Relaxed point defects in Al2CS (Pna21)

Each is one defect in a periodic cell, named by the atoms that it adds and removes. Nearby atoms may have rearranged, and its site needn't be the most stable one. Unless it was free, the lattice is the bulk crystal's, which may come from another functional.

One S vacancy (Al32C16S15, charge -2), loosely relaxed in r2SCAN:
63
Lattice="-6.0141 -7.081 5.7272 6.0141 -7.081 5.7272 -6.0141 7.081 5.7272" pbc="T T T"
Al -2.281 -1.156 2.349
Al 0.708 -2.418 2.375
C -0.425 -0.92 2.878
Al -3.614 -2.726 4.738
Al -0.317 -0.632 4.811
Al -3.737 -5.876 5.23
Al 2.313 -5.897 5.245
Al -0.773 -4.643 5.194
Al -3.663 1.168 5.271
C -2.661 -4.31 5.648
C 0.407 -6.159 5.667
S 0.495 -2.657 5.734
S -2.466 -0.827 5.724
C -5.527 0.852 5.7
S -5.531 4.425 5.723
C -5.572 -6.155 5.776
C 3.46 -4.412 5.778
C -2.553 2.685 5.777
Al 0.305 -6.452 7.602
Al -2.742 -4.133 7.583
Al -5.669 0.559 7.617
Al -5.673 -6.473 7.695
Al 3.312 -4.177 7.704
Al -2.631 2.927 7.711
Al -5.463 -2.591 7.813
Al 0.718 -9.474 8.133
Al -2.3 -8.214 8.112
Al 0.68 -2.385 8.127
Al -8.318 -1.175 8.058
Al -2.345 -1.151 8.093
C 2.609 -9.727 8.493
C -0.444 -7.958 8.53
S -0.525 -4.42 8.549
C -3.54 -2.644 8.511
C -6.449 -0.965 8.527
S -6.504 2.622 8.549
C -3.444 -9.719 8.614
S -3.496 -6.192 8.586
S 2.486 -6.21 8.584
C -0.472 -0.883 8.607
S -3.503 0.888 8.593
S -6.594 -4.558 8.731
Al 0.088 -7.931 10.446
Al -3.388 -2.939 10.448
Al -6.32 -0.658 10.456
Al -0.368 -0.554 10.534
Al -3.301 -9.974 10.555
Al -9.35 -2.883 10.554
Al -0.693 -4.764 10.92
Al -3.666 -5.984 10.977
Al -6.703 -4.713 11.031
Al -0.544 -11.481 11.423
S -2.406 -7.997 11.431
C -2.552 -4.446 11.395
S -5.513 -2.669 11.436
S -2.533 -0.871 11.42
S -8.523 -0.848 11.435
C -5.532 -6.215 11.494
Al -2.649 -4.16 13.327
Al -5.686 -6.43 13.428
C -3.47 -9.722 14.345
S -3.495 -6.199 14.305
S -6.482 -4.388 14.385

One S vacancy (Al32C16S15, charge -1, atomic moments summing to 0.3 μB), relaxed in r2SCAN:
63
Lattice="-6.0141 -7.081 5.7272 6.0141 -7.081 5.7272 -6.0141 7.081 5.7272" pbc="T T T"
Al 0.7 -2.404 2.372
Al -2.303 -1.15 2.371
C -0.44 -0.905 2.869
Al -3.545 -2.814 4.784
Al -0.327 -0.636 4.802
Al -3.717 -5.906 5.234
Al 2.32 -5.908 5.242
Al -0.744 -4.656 5.211
Al -3.676 1.158 5.258
C 0.426 -6.166 5.691
C -2.627 -4.358 5.681
S 0.497 -2.656 5.728
S -2.5 -0.858 5.721
C -5.539 0.863 5.712
S -5.522 4.422 5.719
C -5.565 -6.17 5.753
C 3.467 -4.409 5.75
C -2.551 2.67 5.752
Al 0.319 -6.453 7.627
Al -2.715 -4.151 7.614
Al -5.671 0.594 7.634
Al -5.681 -6.46 7.678
Al 3.328 -4.167 7.679
Al -2.651 2.922 7.685
Al -5.386 -2.492 7.919
Al 0.702 -9.479 8.125
Al -2.304 -8.22 8.11
Al 0.688 -2.388 8.117
Al -8.319 -1.16 8.074
Al -2.329 -1.146 8.092
C 2.578 -9.728 8.547
C -3.5 -2.644 8.539
C -6.45 -0.933 8.546
C -3.45 -9.722 8.599
C -0.444 -7.969 8.558
S -3.501 -6.197 8.586
S 2.499 -6.197 8.585
S -6.547 -4.482 8.649
S -0.516 -4.423 8.563
C -0.461 -0.886 8.596
S -3.501 0.888 8.592
S -6.51 2.64 8.564
Al -3.315 -9.974 10.535
Al -0.082 -7.872 10.499
Al -9.345 -2.893 10.536
Al -3.371 -2.926 10.478
Al -6.322 -0.648 10.48
Al -0.357 -0.584 10.524
Al -0.7 -4.741 10.937
Al -3.679 -5.966 10.972
Al -6.7 -4.697 10.993
Al -0.592 -11.591 11.182
S -2.421 -7.99 11.433
C -2.56 -4.438 11.422
S -5.512 -2.663 11.447
S -8.519 -0.859 11.441
S -2.523 -0.874 11.437
C -5.549 -6.208 11.472
Al -5.687 -6.44 13.407
Al -2.669 -4.163 13.357
C -3.46 -9.723 14.33
S -3.499 -6.202 14.306
S -6.495 -4.401 14.37

One C vacancy (Al32C15S16, charge -4), loosely relaxed in r2SCAN:
63
Lattice="-6.0141 -7.081 5.7272 6.0141 -7.081 5.7272 -6.0141 7.081 5.7272" pbc="T T T"
Al 0.718 -2.352 2.317
Al -2.308 -1.179 2.343
C -0.45 -0.892 2.831
Al -0.313 -0.608 4.745
Al -3.402 -2.96 4.816
Al -3.709 1.13 5.247
Al 2.337 -5.954 5.274
Al -0.752 -4.709 5.251
Al -4.17 -5.788 5.417
C 0.443 -6.182 5.724
C -2.602 -4.465 5.742
C 3.46 -4.431 5.732
S 0.506 -2.654 5.706
S -5.515 -2.54 5.747
S -2.5 -0.883 5.72
C -5.576 0.911 5.732
C -2.581 2.622 5.714
S -5.517 4.383 5.698
Al -5.766 -6.548 7.284
Al -2.65 2.93 7.633
Al 0.337 -6.445 7.655
Al -2.732 -4.217 7.662
Al 3.394 -4.147 7.659
Al -5.68 0.641 7.662
Al 0.69 -9.5 8.108
Al -2.288 -8.212 8.083
Al -5.327 -2.391 8.099
Al 0.71 -2.376 8.097
Al -2.276 -1.165 8.12
Al -8.323 -1.115 8.121
C 2.558 -9.755 8.604
C -3.444 -9.722 8.576
C -0.416 -7.964 8.595
S 2.517 -6.201 8.59
S -0.488 -4.412 8.583
C -3.452 -2.655 8.591
C -6.447 -0.868 8.602
C -0.421 -0.886 8.568
S -3.493 0.882 8.591
S -6.499 2.667 8.591
S -3.426 -6.221 8.67
S -6.523 -4.338 8.674
Al -3.306 -10.014 10.504
Al -0.31 -7.7 10.532
Al -9.34 -2.905 10.532
Al -3.343 -2.909 10.527
Al -6.348 -0.648 10.542
Al -0.124 -0.344 10.501
Al -3.676 -5.939 10.968
Al -6.714 -4.668 10.971
Al -0.677 -4.659 10.972
Al -0.641 -12.109 11.129
C -5.559 -6.181 11.435
S -2.492 -7.988 11.452
C -2.544 -4.417 11.452
S -5.497 -2.684 11.46
S -8.42 -0.976 11.466
S -2.621 -0.946 11.463
Al -5.666 -6.421 13.38
Al -2.678 -4.192 13.383
S -3.466 -6.201 14.229
S -6.542 -4.376 14.233
C -3.443 -9.72 14.317

One C vacancy (Al32C15S16, charge +2), loosely relaxed in r2SCAN:
63
Lattice="-6.0141 -7.081 5.7272 6.0141 -7.081 5.7272 -6.0141 7.081 5.7272" pbc="T T T"
Al 0.7 -2.416 2.389
Al -2.324 -1.132 2.389
C -0.449 -0.909 2.863
Al -3.325 -2.899 4.774
Al -0.336 -0.639 4.814
Al -3.531 -5.973 5.182
Al 2.289 -5.938 5.217
Al -0.682 -4.687 5.231
Al -3.7 1.143 5.238
C 0.439 -6.194 5.723
C -2.561 -4.416 5.727
C 3.428 -4.44 5.729
S -5.501 -2.68 5.726
S 0.491 -2.669 5.727
S -2.51 -0.885 5.723
C -5.564 0.892 5.724
C -2.557 2.647 5.724
S -5.502 4.439 5.735
Al 0.324 -6.452 7.652
Al 3.311 -4.187 7.662
Al -2.661 -4.143 7.66
Al -5.692 0.63 7.654
Al -2.696 2.902 7.652
Al -5.657 -6.428 7.853
Al 0.708 -9.455 8.097
Al -2.304 -8.25 8.113
Al -5.301 -2.374 8.111
Al 0.706 -2.409 8.102
Al -8.315 -1.168 8.095
Al -2.327 -1.128 8.1
S -6.512 -4.417 8.545
C -3.452 -9.739 8.591
C 2.565 -9.721 8.58
C -0.449 -7.973 8.585
S -3.489 -6.191 8.557
S 2.506 -6.201 8.588
S -0.499 -4.419 8.586
C -3.445 -2.639 8.591
C -6.462 -0.894 8.584
C -0.442 -0.887 8.582
S -3.508 0.883 8.584
S -6.518 2.658 8.585
Al -3.352 -9.977 10.517
Al -0.34 -7.696 10.507
Al -9.342 -2.928 10.504
Al -3.336 -2.92 10.514
Al -0.395 -0.749 10.499
Al -6.328 -0.63 10.507
Al -0.766 -11.606 10.891
Al -3.702 -5.936 10.983
Al -6.708 -4.688 10.98
Al -0.709 -4.7 10.958
S -2.511 -7.963 11.449
C -5.567 -6.192 11.445
S -5.515 -2.651 11.446
C -2.564 -4.433 11.453
S -8.542 -0.894 11.457
S -2.488 -0.851 11.464
Al -5.684 -6.459 13.367
Al -2.672 -4.153 13.378
C -3.449 -9.738 14.311
S -3.521 -6.205 14.324
S -6.491 -4.438 14.321

One C vacancy (Al32C15S16, charge -2), relaxed in r2SCAN:
63
Lattice="-6.0141 -7.081 5.7272 6.0141 -7.081 5.7272 -6.0141 7.081 5.7272" pbc="T T T"
Al 0.717 -2.327 2.314
Al -2.287 -1.135 2.341
C -0.42 -0.82 2.799
Al -0.319 -0.59 4.739
Al -3.387 -2.991 4.792
Al -0.78 -4.742 5.231
Al -3.699 1.121 5.247
Al 2.283 -5.946 5.266
Al -3.912 -6.16 5.44
C 0.416 -6.2 5.732
C -2.668 -4.55 5.724
S -5.545 -2.725 5.729
S 0.441 -2.656 5.687
S -2.519 -0.91 5.692
C -5.567 0.877 5.731
C -2.575 2.628 5.733
S -5.521 4.45 5.698
C 3.351 -4.407 5.756
Al -5.641 -6.328 7.544
Al 0.326 -6.451 7.667
Al -2.717 -4.212 7.657
Al 3.325 -4.145 7.679
Al -5.681 0.641 7.665
Al -2.661 2.919 7.66
Al 0.714 -9.487 8.105
Al -2.279 -8.234 8.125
Al -5.322 -2.398 8.097
Al 0.695 -2.378 8.076
Al -2.296 -1.153 8.079
Al -8.332 -1.121 8.12
C -0.44 -0.88 8.499
C -3.454 -9.721 8.583
C 2.587 -9.729 8.592
C -0.414 -7.978 8.608
S 2.51 -6.196 8.59
S -0.489 -4.412 8.576
C -3.446 -2.651 8.576
C -6.451 -0.88 8.587
S -3.501 0.882 8.595
S -6.497 2.678 8.588
S -3.418 -6.207 8.686
S -6.541 -4.335 8.682
Al -0.122 -0.315 10.359
Al -3.379 -9.992 10.514
Al -0.319 -7.746 10.541
Al -9.367 -2.917 10.538
Al -3.286 -2.883 10.515
Al -6.325 -0.659 10.523
Al -3.669 -5.916 10.988
Al -6.708 -4.653 10.991
Al -0.668 -4.67 10.971
Al -0.826 -12.045 11.117
C -5.554 -6.165 11.416
S -2.464 -0.851 11.43
S -2.509 -7.984 11.461
C -2.527 -4.403 11.453
S -5.45 -2.652 11.46
S -8.413 -0.981 11.482
Al -5.668 -6.422 13.338
Al -2.658 -4.173 13.38
C -3.465 -9.707 14.331
S -3.482 -6.188 14.255
S -6.511 -4.387 14.269

One C vacancy (Al32C15S16, charge -3, atomic moments summing to 0.3 μB), relaxed in r2SCAN:
63
Lattice="-6.0141 -7.081 5.7272 6.0141 -7.081 5.7272 -6.0141 7.081 5.7272" pbc="T T T"
Al 0.718 -2.339 2.316
Al -2.298 -1.155 2.338
C -0.435 -0.854 2.813
Al -0.315 -0.599 4.741
Al -3.39 -2.968 4.804
Al -0.763 -4.723 5.241
Al -3.704 1.129 5.248
Al 2.314 -5.951 5.27
Al -4.059 -5.957 5.428
C 0.432 -6.19 5.727
C -2.63 -4.499 5.732
C 3.419 -4.424 5.741
S 0.479 -2.654 5.696
S -5.53 -2.632 5.734
S -2.507 -0.894 5.707
C -5.571 0.893 5.731
C -2.577 2.628 5.725
S -5.52 4.417 5.699
Al -5.705 -6.427 7.413
Al -2.654 2.924 7.649
Al 0.331 -6.449 7.66
Al -2.725 -4.215 7.66
Al 3.364 -4.147 7.667
Al -5.679 0.639 7.664
Al 0.702 -9.493 8.107
Al -2.286 -8.219 8.095
Al -5.326 -2.397 8.097
Al 0.704 -2.377 8.088
Al -2.287 -1.161 8.103
Al -8.328 -1.118 8.122
C -0.431 -0.886 8.538
C -3.447 -9.721 8.579
C 2.573 -9.739 8.597
C -0.418 -7.971 8.6
S 2.513 -6.197 8.591
S -0.488 -4.413 8.579
C -3.451 -2.655 8.584
C -6.449 -0.876 8.595
S -3.497 0.882 8.593
S -6.497 2.672 8.588
S -3.433 -6.215 8.676
S -6.527 -4.35 8.674
Al -0.134 -0.339 10.439
Al -3.335 -10.007 10.508
Al -0.315 -7.725 10.536
Al -9.348 -2.902 10.538
Al -3.319 -2.899 10.522
Al -6.343 -0.652 10.535
Al -3.673 -5.93 10.979
Al -6.711 -4.662 10.981
Al -0.673 -4.665 10.972
Al -0.717 -12.09 11.126
C -5.558 -6.175 11.428
S -2.554 -0.909 11.445
S -2.5 -7.988 11.458
C -2.537 -4.412 11.452
S -5.479 -2.67 11.46
S -8.428 -0.959 11.468
Al -5.667 -6.425 13.361
Al -2.669 -4.182 13.381
S -3.474 -6.193 14.238
C -3.452 -9.717 14.324
S -6.523 -4.385 14.256

One C vacancy (Al32C15S16, charge +1, atomic moments summing to 0.4 μB), loosely relaxed in r2SCAN:
63
Lattice="-6.0141 -7.081 5.7272 6.0141 -7.081 5.7272 -6.0141 7.081 5.7272" pbc="T T T"
Al 0.705 -2.402 2.356
Al -2.3 -1.127 2.382
C -0.418 -0.879 2.834
Al -3.345 -2.919 4.793
Al -0.321 -0.626 4.784
Al 2.268 -5.938 5.23
Al -0.698 -4.691 5.238
Al -3.702 1.14 5.225
Al -3.62 -5.998 5.372
C 0.42 -6.199 5.729
C 3.394 -4.433 5.721
S -5.535 -2.751 5.706
S 0.478 -2.657 5.72
S -2.515 -0.886 5.709
C -5.565 0.891 5.726
C -2.564 2.645 5.704
S -5.523 4.512 5.708
C -2.563 -4.424 5.752
Al -2.694 2.91 7.632
Al 0.326 -6.452 7.66
Al 3.329 -4.179 7.65
Al -2.644 -4.142 7.681
Al -5.687 0.626 7.656
Al -5.525 -6.451 7.753
Al 0.725 -9.458 8.096
Al -2.281 -8.257 8.119
Al -5.314 -2.402 8.092
Al 0.705 -2.393 8.106
Al -8.327 -1.15 8.115
Al -2.328 -1.136 8.084
S -6.487 -4.449 8.525
C -3.452 -9.736 8.583
C 2.581 -9.717 8.596
C -0.428 -7.979 8.596
S -3.408 -6.193 8.638
S 2.512 -6.198 8.58
S -0.479 -4.41 8.598
C -3.451 -2.64 8.595
C -6.458 -0.9 8.579
C -0.453 -0.883 8.557
S -3.506 0.885 8.582
S -6.512 2.658 8.588
Al -3.367 -9.98 10.514
Al -0.332 -7.718 10.522
Al -9.363 -2.92 10.507
Al -3.336 -2.916 10.524
Al -6.331 -0.639 10.507
Al -0.445 -0.545 10.463
Al -0.828 -11.788 10.818
Al -3.684 -5.934 11
Al -6.707 -4.688 10.954
Al -0.7 -4.68 10.974
C -5.559 -6.186 11.434
S -5.51 -2.658 11.441
S -2.509 -7.968 11.467
C -2.557 -4.424 11.479
S -8.502 -0.919 11.471
S -2.527 -0.859 11.464
Al -5.687 -6.45 13.355
Al -2.675 -4.165 13.407
C -3.447 -9.736 14.31
S -6.506 -4.41 14.256
S -3.551 -6.2 14.399

One C vacancy (Al32C15S16, charge -1, atomic moments summing to 0.4 μB), relaxed in r2SCAN:
63
Lattice="-6.0141 -7.081 5.7272 6.0141 -7.081 5.7272 -6.0141 7.081 5.7272" pbc="T T T"
Al 0.712 -2.361 2.324
Al -2.281 -1.132 2.356
C -0.409 -0.843 2.816
Al -3.376 -2.971 4.797
Al -0.318 -0.608 4.758
Al -0.76 -4.727 5.239
Al -3.702 1.126 5.234
Al 2.274 -5.943 5.254
Al -3.838 -6.111 5.48
C 0.414 -6.201 5.731
C -2.641 -4.515 5.742
C 3.356 -4.408 5.733
S -5.553 -2.749 5.713
S 0.445 -2.658 5.707
S -2.519 -0.904 5.7
C -5.567 0.882 5.728
C -2.569 2.632 5.711
S -5.525 4.484 5.699
Al -5.517 -6.414 7.622
Al -2.678 2.919 7.638
Al 0.326 -6.45 7.666
Al -2.685 -4.187 7.674
Al 3.332 -4.156 7.657
Al -5.681 0.631 7.661
Al 0.726 -9.469 8.096
Al -2.276 -8.243 8.122
Al -5.32 -2.407 8.091
Al 0.699 -2.375 8.099
Al -8.335 -1.128 8.126
Al -2.306 -1.145 8.087
C -0.445 -0.874 8.529
C -3.454 -9.726 8.58
C 2.589 -9.721 8.597
C -0.415 -7.978 8.604
S 2.513 -6.197 8.581
S -6.504 -4.41 8.59
S -0.481 -4.408 8.586
C -3.448 -2.647 8.586
C -6.454 -0.893 8.583
S -3.504 0.885 8.588
S -6.503 2.667 8.592
S -3.383 -6.201 8.705
Al -0.268 -0.319 10.406
Al -3.389 -9.981 10.513
Al -0.325 -7.737 10.535
Al -9.372 -2.917 10.527
Al -3.298 -2.893 10.523
Al -6.329 -0.653 10.517
Al -0.86 -11.946 10.894
Al -3.67 -5.923 11.006
Al -6.707 -4.674 10.957
Al -0.678 -4.666 10.978
C -5.555 -6.174 11.423
S -5.472 -2.659 11.443
S -2.48 -0.852 11.443
S -2.51 -7.978 11.473
C -2.537 -4.409 11.474
S -8.442 -0.961 11.478
Al -5.677 -6.43 13.345
Al -2.668 -4.174 13.402
S -6.516 -4.374 14.239
C -3.454 -9.722 14.323
S -3.521 -6.191 14.334

One Al vacancy (Al31C16S16, charge -3), loosely relaxed in r2SCAN:
63
Lattice="-6.0141 -7.081 5.7272 6.0141 -7.081 5.7272 -6.0141 7.081 5.7272" pbc="T T T"
Al 0.689 -2.39 2.386
Al -2.308 -1.153 2.386
C -0.445 -0.895 2.865
Al -3.394 -2.925 4.8
Al -0.346 -0.625 4.792
Al -3.717 -5.945 5.247
Al 2.323 -5.936 5.246
Al -0.701 -4.729 5.201
Al -3.701 1.13 5.244
C -5.582 -6.183 5.739
C 0.468 -6.193 5.746
C -2.557 -4.451 5.704
C 3.458 -4.427 5.733
S -5.511 -2.672 5.677
S 0.485 -2.662 5.728
S -2.502 -0.886 5.721
C -5.562 0.865 5.713
C -2.569 2.647 5.725
S -5.527 4.42 5.72
Al -2.687 -4.136 7.641
Al -5.698 0.536 7.645
Al 0.348 -6.461 7.667
Al -5.731 -6.41 7.685
Al 3.395 -4.166 7.681
Al -2.696 2.899 7.661
Al 0.689 -9.489 8.086
Al -2.322 -8.223 8.116
Al 0.685 -2.403 8.118
Al -2.27 -1.191 8.139
Al -8.342 -1.136 8.133
C -3.459 -9.735 8.598
C 2.563 -9.734 8.583
C -0.451 -7.979 8.581
S -3.51 -6.209 8.588
S 2.516 -6.223 8.595
S -6.539 -4.464 8.585
S -0.447 -4.47 8.589
C -3.241 -2.679 8.639
C -0.403 -0.855 8.587
S -3.499 0.877 8.587
S -6.482 2.7 8.573
C -6.639 -0.684 8.663
Al -3.341 -9.993 10.532
Al -0.301 -7.777 10.527
Al -9.35 -2.908 10.521
Al -3.301 -2.943 10.473
Al -6.337 -0.611 10.485
Al -0.337 -0.61 10.518
Al -6.715 -4.675 10.89
Al -0.665 -11.708 10.992
Al -3.708 -5.939 10.963
Al -0.702 -4.723 10.955
S -2.527 -7.971 11.443
C -5.58 -6.182 11.438
S -5.508 -2.663 11.442
C -2.556 -4.462 11.477
S -8.55 -0.89 11.492
S -2.499 -0.873 11.475
Al -5.691 -6.416 13.371
Al -2.665 -4.183 13.399
C -3.469 -9.741 14.321
S -3.58 -6.156 14.317
S -6.545 -4.415 14.3

One Al vacancy (Al31C16S16, charge -2, atomic moments summing to 0.5 μB), loosely relaxed in r2SCAN:
63
Lattice="-6.0141 -7.081 5.7272 6.0141 -7.081 5.7272 -6.0141 7.081 5.7272" pbc="T T T"
Al 0.686 -2.396 2.384
Al -2.312 -1.153 2.386
C -0.45 -0.901 2.864
Al -3.402 -2.932 4.785
Al -0.336 -0.63 4.789
Al -3.718 -5.956 5.233
Al -0.701 -4.719 5.2
Al -3.708 1.144 5.234
Al 2.316 -5.924 5.258
C -5.579 -6.184 5.735
C -2.566 -4.454 5.692
C 3.464 -4.427 5.732
S -5.501 -2.675 5.678
S 0.486 -2.667 5.727
S -2.513 -0.887 5.717
C -5.564 0.87 5.711
C -2.568 2.648 5.724
S -5.523 4.42 5.719
C 0.46 -6.184 5.751
Al -2.692 -4.202 7.618
Al -5.696 0.555 7.639
Al 0.327 -6.459 7.668
Al -5.745 -6.418 7.679
Al 3.404 -4.169 7.678
Al -2.688 2.905 7.654
Al 0.685 -9.488 8.108
Al -2.323 -8.231 8.113
Al 0.703 -2.395 8.106
Al -8.321 -1.154 8.122
Al -2.27 -1.101 8.092
C -3.462 -9.738 8.597
C 2.563 -9.736 8.573
C -0.458 -7.977 8.585
S -3.521 -6.209 8.593
S 2.495 -6.212 8.589
S -6.53 -4.474 8.595
S -0.498 -4.432 8.593
C -0.411 -0.869 8.588
S -3.509 0.877 8.59
S -6.484 2.694 8.571
C -3.156 -2.681 8.673
C -6.604 -0.699 8.66
Al -3.333 -9.995 10.531
Al -0.299 -7.778 10.532
Al -9.344 -2.908 10.517
Al -6.342 -0.602 10.498
Al -0.325 -0.613 10.52
Al -3.351 -2.917 10.561
Al -6.721 -4.693 10.891
Al -0.662 -11.709 10.989
Al -3.708 -5.946 10.972
Al -0.7 -4.714 10.974
S -2.52 -7.972 11.447
C -5.577 -6.189 11.444
S -5.522 -2.655 11.441
C -2.561 -4.453 11.473
S -8.546 -0.891 11.49
S -2.502 -0.87 11.465
Al -5.688 -6.423 13.374
Al -2.665 -4.186 13.402
C -3.457 -9.743 14.316
S -3.559 -6.184 14.308
S -6.542 -4.421 14.294

One interstitial S atom (Al32C16S17, charge -2), loosely relaxed in r2SCAN:
65
Lattice="-6.0141 -7.081 5.7272 6.0141 -7.081 5.7272 -6.0141 7.081 5.7272" pbc="T T T"
Al 0.697 -2.408 2.512
Al -2.351 -1.169 2.502
C -0.481 -0.925 2.946
Al -3.339 -3.131 4.83
Al -0.39 -0.715 4.916
Al -3.899 -6.233 5.197
Al 2.272 -5.876 5.226
Al -0.941 -4.814 5.272
Al -3.794 1.381 5.26
C 0.405 -6.157 5.724
C -2.842 -4.826 5.722
C 3.51 -4.463 5.741
S -5.497 -2.682 5.723
S -2.796 -0.465 5.718
C -5.619 1.023 5.741
C -5.715 -6.342 5.755
S -1.379 -2.654 5.788
S 1.175 -2.256 5.846
C -2.556 2.764 5.756
S -5.551 4.427 5.757
Al -2.741 -4.218 7.572
Al -5.737 -6.52 7.697
Al 0.323 -6.418 7.654
Al 3.345 -4.158 7.66
Al -5.675 0.673 7.659
Al -2.672 2.921 7.677
Al -2.3 -1.246 7.882
Al 0.692 -9.481 8.121
Al -2.295 -8.206 8.133
Al -5.317 -2.393 8.08
Al 0.761 -2.356 8.069
Al -8.291 -1.154 8.072
C 2.531 -9.78 8.637
C -3.409 -9.72 8.608
C -0.414 -7.952 8.594
S -3.544 -6.242 8.623
S 2.48 -6.147 8.583
S -6.512 -4.439 8.59
S -0.525 -4.405 8.565
C -3.471 -2.682 8.553
C -6.433 -0.876 8.584
C -0.49 -0.922 8.576
S -3.52 0.915 8.618
S -6.555 2.649 8.632
Al -3.08 -9.961 10.515
Al -0.212 -7.628 10.52
Al -9.339 -2.851 10.549
Al -3.39 -2.907 10.489
Al -0.495 -0.716 10.512
Al -6.334 -0.626 10.516
Al -0.672 -11.836 10.996
Al -3.742 -5.963 10.98
Al -6.75 -4.684 10.972
Al -0.774 -4.629 10.954
S -2.287 -7.878 11.429
C -2.634 -4.417 11.45
C -5.621 -6.173 11.457
S -5.546 -2.649 11.455
S -8.511 -0.935 11.474
S -2.621 -0.906 11.488
Al -5.732 -6.485 13.367
Al -2.712 -4.179 13.383
S -3.548 -6.271 14.269
S -6.503 -4.437 14.341
C -3.402 -9.724 14.362

One interstitial S atom (Al32C16S17, charge -1, atomic moments summing to 0.6 μB), loosely relaxed in r2SCAN:
65
Lattice="-6.0141 -7.081 5.7272 6.0141 -7.081 5.7272 -6.0141 7.081 5.7272" pbc="T T T"
Al -2.341 -1.162 2.434
Al 0.677 -2.408 2.454
C -0.477 -0.912 2.915
Al -3.298 -2.993 4.825
Al -0.398 -0.623 4.856
Al -3.889 -6.127 5.191
Al 2.267 -5.908 5.23
Al -0.921 -4.918 5.193
Al -3.771 1.282 5.253
C 0.41 -6.214 5.721
C -2.804 -4.697 5.725
C 3.454 -4.45 5.743
S -1.083 -2.8 5.747
S -5.514 -2.677 5.716
S -2.737 -0.631 5.716
C -5.604 0.968 5.732
C -5.703 -6.282 5.754
C -2.578 2.711 5.758
S -5.561 4.426 5.754
S 1.169 -2.049 5.952
Al -2.712 -4.216 7.613
Al -5.689 0.637 7.649
Al -5.731 -6.488 7.688
Al 0.316 -6.443 7.654
Al 3.32 -4.164 7.672
Al -2.687 2.906 7.678
Al -2.321 -1.193 7.989
Al 0.691 -9.485 8.129
Al -2.315 -8.218 8.128
Al -5.324 -2.405 8.073
Al -8.307 -1.164 8.092
Al 0.732 -2.353 8.168
C 2.546 -9.759 8.621
C -3.448 -9.732 8.601
C -0.437 -7.969 8.588
S -3.542 -6.233 8.617
S 2.481 -6.175 8.583
S -6.527 -4.428 8.585
S -0.512 -4.419 8.581
C -3.466 -2.677 8.554
C -6.446 -0.898 8.586
C -0.496 -0.895 8.603
S -3.526 0.892 8.611
S -6.554 2.616 8.595
Al -3.168 -9.974 10.506
Al -0.25 -7.662 10.51
Al -3.373 -2.915 10.491
Al -6.334 -0.675 10.516
Al -0.471 -0.678 10.532
Al -9.354 -2.875 10.57
Al -0.709 -11.801 10.991
Al -3.748 -5.944 10.98
Al -0.757 -4.665 10.962
Al -6.755 -4.646 10.972
S -2.327 -7.891 11.436
C -2.616 -4.422 11.448
C -5.632 -6.125 11.453
S -5.537 -2.658 11.457
S -8.537 -0.907 11.47
S -2.604 -0.901 11.478
Al -5.735 -6.471 13.365
Al -2.714 -4.179 13.38
S -3.551 -6.255 14.277
S -6.521 -4.428 14.341
C -3.419 -9.734 14.384

One interstitial C atom (Al32C17S16, charge +2), loosely relaxed in r2SCAN:
65
Lattice="-6.0141 -7.081 5.7272 6.0141 -7.081 5.7272 -6.0141 7.081 5.7272" pbc="T T T"
Al 0.669 -2.403 2.387
Al -2.324 -1.129 2.411
C -0.466 -0.923 2.929
Al -3.352 -2.927 4.775
Al -0.393 -0.66 4.866
Al -3.342 -6.016 5.194
Al 2.258 -5.921 5.207
Al -0.66 -4.671 5.229
Al -3.74 1.152 5.215
C 0.42 -6.2 5.719
C -2.521 -4.4 5.741
C 3.32 -4.376 5.71
S -5.544 -2.692 5.699
S 0.454 -2.655 5.733
S -2.576 -0.886 5.707
C -5.589 0.892 5.721
C -2.599 2.646 5.701
S -5.536 4.446 5.718
C -5.136 -6.321 6.123
Al 0.316 -6.455 7.648
Al 3.294 -4.176 7.644
Al -5.696 0.621 7.643
Al -2.75 2.917 7.617
Al -2.651 -4.158 7.675
Al -2.383 -1.15 8.037
Al 0.72 -9.441 8.067
Al -2.295 -8.253 8.13
Al -5.554 -6.445 8.113
Al -5.331 -2.403 8.101
Al 0.695 -2.432 8.075
Al -8.323 -1.166 8.092
C -0.497 -0.941 8.492
C -3.481 -9.722 8.577
C 2.56 -9.725 8.589
C -0.44 -7.979 8.587
S 2.498 -6.196 8.569
S -6.528 -4.424 8.572
S -0.491 -4.424 8.593
C -3.473 -2.661 8.583
C -6.465 -0.9 8.572
S -3.512 0.885 8.58
S -6.515 2.652 8.583
S -3.391 -6.191 8.695
Al -0.585 -0.9 10.381
Al -3.447 -9.927 10.512
Al -0.336 -7.701 10.509
Al -9.367 -2.926 10.486
Al -3.376 -2.945 10.512
Al -6.309 -0.647 10.494
Al -0.961 -11.448 10.704
C -0.068 -13.19 11.034
Al -3.696 -5.94 11.038
Al -6.741 -4.681 10.98
Al -0.725 -4.703 10.97
C -5.588 -6.192 11.444
S -5.522 -2.667 11.431
S -2.522 -7.964 11.464
C -2.572 -4.422 11.476
S -8.466 -0.948 11.463
S -2.572 -0.881 11.471
Al -5.723 -6.468 13.369
Al -2.672 -4.147 13.391
S -6.538 -4.381 14.2
C -3.463 -9.729 14.302
S -3.535 -6.21 14.341
